Relaxed structures: CaSnO3/BaTiO3 on SrTiO3(001)

Each layer is strained to the substrate's lattice, and an alloy is one ordered cell. In a superlattice, the layers' middles were held while the interfaces relaxed.

A superlattice of the two layers (Ba11Ca13O72Sn13Ti11), relaxed in r2SCAN:
120
Lattice="5.524 0 0 0 5.524 0 0 0 48.2567" pbc="T T T"
O 4.013 1.18 0.092
O 4.382 4.006 0.091
O 2.671 2.764 2.03
O 0.075 0.001 2.088
Ba 5.513 2.734 2.076
Ba 2.761 5.501 2.07
O 4.142 1.387 4.05
O 4.134 4.142 4.049
Ti 0.008 5.502 4.014
O 1.394 1.372 4.101
Ti 2.75 2.742 4.115
O 1.373 4.128 4.101
O 2.77 2.759 6.084
Ba 5.521 2.756 6.106
Ba 2.764 5.518 6.106
O 5.516 5.521 6.137
Ti 0 0 8.124
O 1.381 1.381 8.124
O 4.143 1.381 8.124
Ti 2.762 2.762 8.124
O 1.381 4.143 8.124
O 4.143 4.143 8.124
O 0 0 10.155
Ba 2.762 0 10.155
Ba 0 2.762 10.155
O 2.762 2.762 10.155
Ti 0 0 12.186
O 1.381 1.381 12.186
O 4.143 1.381 12.186
Ti 2.762 2.762 12.186
O 1.381 4.143 12.186
O 4.143 4.143 12.186
O 0 0 14.217
Ba 2.762 0 14.217
Ba 0 2.762 14.217
O 2.762 2.762 14.217
O 1.373 1.385 16.237
Ti 2.756 2.758 16.246
O 1.374 4.149 16.229
O 4.14 4.147 16.248
Ti 0 5.518 16.229
O 4.14 1.385 16.253
Ba 2.754 0.007 18.252
O 2.721 2.767 18.257
Ba 5.519 2.77 18.258
O 0.018 5.507 18.276
O 4.13 1.359 20.204
Ti 5.511 0.059 20.293
Ti 2.783 2.815 20.312
O 4.096 4.139 20.268
O 1.384 1.32 20.36
O 1.399 4.148 20.394
Ca 2.813 0.117 22.081
O 2.894 2.574 22.245
Ba 0.019 2.818 22.248
O 5.224 0.023 22.268
O 1.798 4.514 23.91
O 1.089 1.704 24.237
Sn 0.071 5.506 24.35
Sn 2.767 2.766 24.358
O 3.913 1.122 24.671
O 4.464 3.864 24.691
Ca 5.509 2.484 26.331
Ca 2.848 5.3 26.282
O 0.549 0.122 26.358
O 2.27 3.005 26.35
O 3.867 1.098 27.881
O 4.47 3.843 27.92
Sn 2.788 2.773 28.335
Sn 0.011 5.516 28.338
O 1.108 1.661 28.733
O 1.679 4.414 28.794
Ca 2.703 0.272 30.321
O 3.332 2.559 30.325
Ca 0.078 3.031 30.301
O 4.967 5.334 30.323
O 1.089 1.664 31.879
O 1.673 4.426 31.879
Sn 0 0 32.308
Sn 2.762 2.762 32.308
O 3.851 1.098 32.738
O 4.435 3.86 32.738
O 0.557 0.194 34.302
Ca 5.46 2.492 34.302
O 2.205 2.956 34.302
Ca 2.826 5.254 34.302
O 3.851 1.098 35.866
O 4.435 3.86 35.866
Sn 0 0 36.295
Sn 2.762 2.762 36.295
O 1.089 1.664 36.725
O 1.673 4.426 36.725
Ca 2.698 0.27 38.289
O 3.319 2.568 38.289
Ca 0.064 3.032 38.289
O 4.967 5.33 38.289
O 1.091 1.67 39.846
O 1.673 4.431 39.847
Sn 0.002 0.008 40.27
Sn 2.762 2.769 40.272
O 3.859 1.113 40.712
O 4.429 3.876 40.715
O 0.572 0.208 42.254
Ca 5.45 2.502 42.269
O 2.196 2.97 42.259
Ca 2.838 5.262 42.263
O 3.855 1.108 43.827
O 4.433 3.877 43.838
Sn 0.018 0.01 44.228
Sn 2.745 2.768 44.237
O 1.067 1.692 44.682
O 1.685 4.453 44.689
O 3.258 2.609 46.208
O 5.073 5.408 46.242
Ca 2.714 0.236 46.305
Ca 0.036 2.999 46.309
O 1.188 1.521 47.93
O 1.525 4.367 47.921
Ti 5.449 0.027 48.097
Sn 2.772 2.796 48.202
